Relaxed structures: R-3m KHoS2(0001) on C2/m Al2O3(100)

6 cells of KHoS2(0001) on 5 of Al2O3(100), with [2-1-10] along [02-1]; the film is strained by +1.6% and −3.5% in the plane and +0.9% along its normal. The learned potential PET-MAD placed the film on the substrate, for up to three pairs of terminations. DFT then relaxed up to 6 Å on each side of the interface, with the rest of the substrate held and the rest of the film rigid, and the same atoms of each slab alone.

The interface (80 Al, 18 Ho, 18 K, 120 O and 36 S atoms), relaxed in r2SCAN+rVV10:
272
Lattice="-5.8057 5.6097 0 -8.7086 -5.6097 0 0 0 60.48" pbc="T T F"
O -7.257 -4.471 7.724
O -13.063 -1.299 7.749
O -10.161 -1.299 7.749
O -7.258 -1.299 7.749
O -4.355 -1.299 7.749
O -10.16 1.139 7.724
O -7.257 1.139 7.724
O -4.354 1.139 7.724
O -1.451 1.139 7.724
O -7.258 4.311 7.749
Al -11.611 -0.076 7.982
Al -8.708 -0.076 7.982
Al -5.805 -0.076 7.982
Al -2.902 -0.076 7.982
Al -5.805 5.534 7.982
Al -10.159 -2.891 8.562
Al -7.256 -2.891 8.562
Al -10.159 2.719 8.562
Al -7.256 2.719 8.562
Al -4.353 2.719 8.562
O -8.708 -2.907 9.577
O -5.805 -2.907 9.577
O -8.708 2.703 9.577
O -5.805 2.703 9.577
O -2.902 2.703 9.577
O -11.611 -0.051 9.801
O -8.708 -0.051 9.801
O -5.805 -0.051 9.801
O -2.902 -0.051 9.801
O -5.805 5.559 9.801
Al -13.062 -0.087 10.768
Al -10.159 -0.087 10.768
Al -7.256 -0.087 10.768
Al -4.354 -0.087 10.768
Al -1.451 -0.087 10.768
Al -8.708 -2.812 11.459
Al -5.805 -2.812 11.459
Al -8.708 2.798 11.459
Al -5.805 2.798 11.459
Al -2.902 2.798 11.459
O -10.159 -1.645 11.552
O -7.256 -1.645 11.552
O -4.354 -1.645 11.552
O -7.256 3.965 11.552
O -4.354 3.965 11.552
O -10.159 -4.156 11.657
O -7.256 -4.156 11.657
O -10.159 1.454 11.657
O -7.256 1.454 11.657
O -4.353 1.454 11.657
O -8.709 -2.974 13.405
O -5.806 -2.974 13.405
O -8.709 2.636 13.405
O -5.806 2.636 13.405
O -2.903 2.636 13.405
O -8.709 -5.504 13.533
O -11.611 0.106 13.533
O -8.709 0.106 13.533
O -5.806 0.106 13.533
O -2.903 0.106 13.533
Al -7.257 -4.326 13.575
Al -10.16 1.284 13.575
Al -7.257 1.284 13.575
Al -4.354 1.284 13.575
Al -1.451 1.284 13.575
Al -11.611 -1.447 14.343
Al -8.709 -1.447 14.343
Al -5.806 -1.447 14.343
Al -2.903 -1.448 14.343
Al -5.806 4.162 14.343
O -10.16 -1.497 15.325
O -7.257 -1.497 15.325
O -4.354 -1.497 15.325
O -7.257 4.113 15.325
O -4.354 4.113 15.325
O -10.16 -4.204 15.434
O -7.257 -4.204 15.434
O -10.16 1.406 15.434
O -7.257 1.406 15.434
O -4.354 1.406 15.434
Al -8.709 -4.253 16.416
Al -11.611 1.357 16.416
Al -8.709 1.357 16.416
Al -5.806 1.357 16.416
Al -2.903 1.357 16.416
Al -13.063 -1.375 17.183
Al -10.16 -1.375 17.183
Al -7.257 -1.375 17.183
Al -4.354 -1.375 17.183
O -11.611 -0.197 17.225
O -8.709 -0.197 17.225
O -5.806 -0.197 17.225
O -2.903 -0.197 17.225
Al -7.257 4.235 17.183
O -5.806 5.413 17.225
O -11.611 -2.727 17.354
O -8.709 -2.727 17.354
O -5.806 -2.727 17.354
O -8.709 2.883 17.354
O -5.806 2.883 17.354
O -10.16 -1.549 19.107
O -7.257 -1.549 19.107
O -4.354 -1.549 19.107
O -7.257 4.061 19.107
O -4.354 4.061 19.107
O -10.16 -4.079 19.235
O -7.257 -4.079 19.235
O -10.16 1.531 19.235
O -7.257 1.531 19.235
O -4.354 1.531 19.235
Al -8.709 -2.901 19.277
Al -5.806 -2.901 19.277
Al -8.709 2.709 19.277
Al -5.806 2.709 19.277
Al -2.903 2.709 19.277
Al -13.063 -0.022 20.045
Al -10.16 -0.022 20.045
Al -7.257 -0.022 20.045
Al -4.354 -0.022 20.045
Al -1.451 -0.022 20.045
O -11.611 -0.072 21.027
O -8.709 -0.072 21.027
O -5.806 -0.072 21.027
O -2.903 -0.072 21.027
O -5.806 5.538 21.027
O -11.611 -2.778 21.136
O -8.709 -2.779 21.136
O -5.806 -2.779 21.136
O -8.709 2.831 21.136
O -5.806 2.831 21.136
Al -10.16 -2.828 22.117
Al -7.257 -2.828 22.117
Al -10.16 2.782 22.117
Al -7.257 2.782 22.117
Al -4.354 2.782 22.117
Al -8.709 -5.559 22.885
O -7.257 -4.381 22.927
Al -11.611 0.05 22.885
Al -8.709 0.05 22.885
Al -5.806 0.05 22.885
Al -2.903 0.05 22.885
O -10.16 1.228 22.927
O -7.257 1.228 22.927
O -4.354 1.228 22.927
O -1.451 1.228 22.927
O -13.063 -1.302 23.055
O -10.16 -1.302 23.055
O -7.257 -1.302 23.055
O -4.354 -1.302 23.055
O -7.257 4.308 23.055
O -11.615 -0.122 24.815
O -8.709 -0.126 24.809
O -5.803 -0.122 24.815
O -2.905 -0.124 24.812
O -5.804 5.484 24.812
O -11.615 -2.633 24.927
O -8.707 -2.634 24.927
O -5.808 -2.636 24.931
O -8.709 2.979 24.923
O -5.804 2.972 24.933
Al -10.162 -1.468 25
Al -7.256 -1.466 25.002
Al -4.356 -1.466 25.003
Al -7.256 4.143 25.003
Al -4.356 4.143 25.004
Al -8.701 -4.194 25.701
Al -11.62 1.417 25.715
Al -8.709 1.418 25.69
Al -5.799 1.416 25.719
Al -2.911 1.417 25.703
O -7.264 -4.23 26.691
O -10.155 1.377 26.664
O -7.265 1.379 26.667
O -4.348 1.381 26.693
O -1.451 1.382 26.657
O -13.067 -1.37 26.891
O -10.163 -1.372 26.884
O -7.255 -1.365 26.886
O -4.354 -1.376 26.889
O -7.257 4.242 26.888
Al -11.616 -1.392 27.899
Al -8.707 -1.382 27.884
Al -5.805 -1.392 27.909
Al -2.904 -1.391 27.893
Al -5.807 4.225 27.907
Al -10.157 -4.191 28.455
Al -7.254 -4.206 28.529
Al -10.18 1.402 28.473
Al -7.24 1.397 28.477
Al -4.361 1.408 28.532
O -8.727 -5.413 28.748
O -8.72 -2.959 28.727
O -5.805 -2.986 28.698
O -11.605 0.179 28.736
O -5.808 0.19 28.723
O -8.707 2.631 28.726
O -5.815 2.635 28.709
O -2.887 2.631 28.721
O -8.718 0.184 28.762
O -2.89 0.181 28.754
K -9.646 -1.731 31.359
K -1.836 -0.017 31.436
K -8.675 1.993 31.509
S -8.912 -3.955 33.208
S -4.073 0.7 33.224
S -5.058 -3.027 33.276
S -11.822 -1.146 33.255
S -7.952 -0.224 33.254
S -6.966 3.5 33.285
Ho -7.265 -2.407 34.714
Ho -6.275 1.319 34.724
Ho -2.461 2.28 34.731
Ho -5.309 5.078 34.72
Ho -3.429 -1.461 34.778
Ho -10.205 0.405 34.773
S -9.502 -1.788 36.228
S -5.651 -0.843 36.239
S -1.754 0.101 36.223
S -12.43 1.037 36.241
S -8.526 1.958 36.238
S -4.674 2.901 36.226
K -8.819 -3.954 38.394
K -4.949 -3.019 38.394
K -11.722 -1.149 38.394
K -7.852 -0.214 38.394
K -3.981 0.721 38.394
K -6.884 3.526 38.394
S -7.222 -2.396 40.572
S -3.352 -1.461 40.572
S -10.125 0.409 40.572
S -6.255 1.344 40.572
S -2.385 2.279 40.572
S -5.287 5.084 40.572
Ho -9.464 -1.772 42.063
Ho -5.594 -0.837 42.063
Ho -1.723 0.098 42.063
Ho -12.367 1.033 42.063
Ho -8.497 1.968 42.063
Ho -4.626 2.903 42.063
S -8.803 -3.952 43.555
S -4.932 -3.018 43.555
S -11.706 -1.148 43.555
S -7.835 -0.213 43.555
S -3.965 0.722 43.555
S -6.868 3.527 43.555
K -7.207 -2.396 45.729
K -3.336 -1.461 45.729
K -10.11 0.409 45.729
K -6.239 1.344 45.729
K -2.369 2.279 45.729
K -5.271 5.084 45.729
S -9.445 -1.765 47.872
S -5.539 -0.84 47.872
S -1.704 0.105 47.872
S -12.312 1.03 47.872
S -8.478 1.975 47.872
S -4.571 2.9 47.872
Ho -8.739 -3.952 49.358
Ho -4.909 -3.007 49.419
Ho -11.682 -1.137 49.419
Ho -7.771 -0.212 49.358
Ho -3.941 0.733 49.419
Ho -6.803 3.528 49.358
S -10.981 -3.329 50.913
S -7.129 -2.387 50.88
S -3.24 -1.459 50.913
S -13.902 -0.517 50.88
S -10.013 0.411 50.913
S -6.161 1.352 50.88
K -9.303 -1.769 52.772
K -1.562 0.101 52.772
K -8.335 1.971 52.772

The strained slab of R-3m KHoS2(0001) alone (18 Ho, 18 K and 36 S atoms), relaxed in r2SCAN+rVV10:
72
Lattice="-5.8057 5.6097 0 -8.7086 -5.6097 0 0 0 34.56" pbc="T T F"
K -9.639 -1.773 6.621
K -1.898 0.097 6.621
K -8.672 1.967 6.621
S -8.927 -3.953 8.446
S -7.959 -0.214 8.446
S -6.992 3.526 8.447
S -5.048 -3.022 8.473
S -11.821 -1.153 8.473
S -4.08 0.717 8.473
Ho -7.258 -2.401 9.925
Ho -6.29 1.339 9.924
Ho -5.322 5.078 9.924
Ho -3.434 -1.455 9.98
Ho -10.208 0.415 9.98
Ho -2.467 2.285 9.979
S -9.498 -1.773 11.444
S -5.661 -0.829 11.445
S -1.757 0.096 11.444
S -12.434 1.041 11.445
S -8.531 1.966 11.444
S -4.693 2.911 11.445
K -8.828 -3.948 13.612
K -4.957 -3.013 13.612
K -11.73 -1.143 13.612
K -7.86 -0.208 13.612
K -3.989 0.727 13.612
K -6.892 3.532 13.612
S -7.231 -2.39 15.79
S -3.36 -1.455 15.79
S -10.133 0.415 15.79
S -6.263 1.35 15.79
S -2.393 2.285 15.79
S -5.295 5.09 15.79
Ho -9.473 -1.766 17.281
Ho -5.602 -0.831 17.281
Ho -1.732 0.104 17.281
Ho -12.375 1.039 17.281
Ho -8.505 1.974 17.281
Ho -4.634 2.909 17.281
S -8.811 -3.946 18.773
S -4.94 -3.011 18.773
S -11.714 -1.141 18.773
S -7.843 -0.206 18.773
S -3.973 0.729 18.773
S -6.876 3.534 18.773
K -7.215 -2.389 20.947
K -3.344 -1.454 20.947
K -10.118 0.416 20.947
K -6.247 1.351 20.947
K -2.377 2.285 20.947
K -5.279 5.09 20.947
S -9.453 -1.759 23.09
S -5.547 -0.834 23.09
S -1.712 0.111 23.09
S -12.32 1.036 23.09
S -8.486 1.981 23.09
S -4.579 2.906 23.09
Ho -8.747 -3.946 24.576
Ho -4.916 -3.001 24.637
Ho -11.69 -1.131 24.637
Ho -7.779 -0.206 24.576
Ho -3.949 0.739 24.637
Ho -6.811 3.534 24.576
S -10.989 -3.323 26.131
S -7.137 -2.381 26.098
S -3.248 -1.453 26.131
S -13.91 -0.511 26.098
S -10.021 0.417 26.131
S -6.169 1.359 26.098
K -9.311 -1.763 27.99
K -1.57 0.107 27.99
K -8.343 1.977 27.99
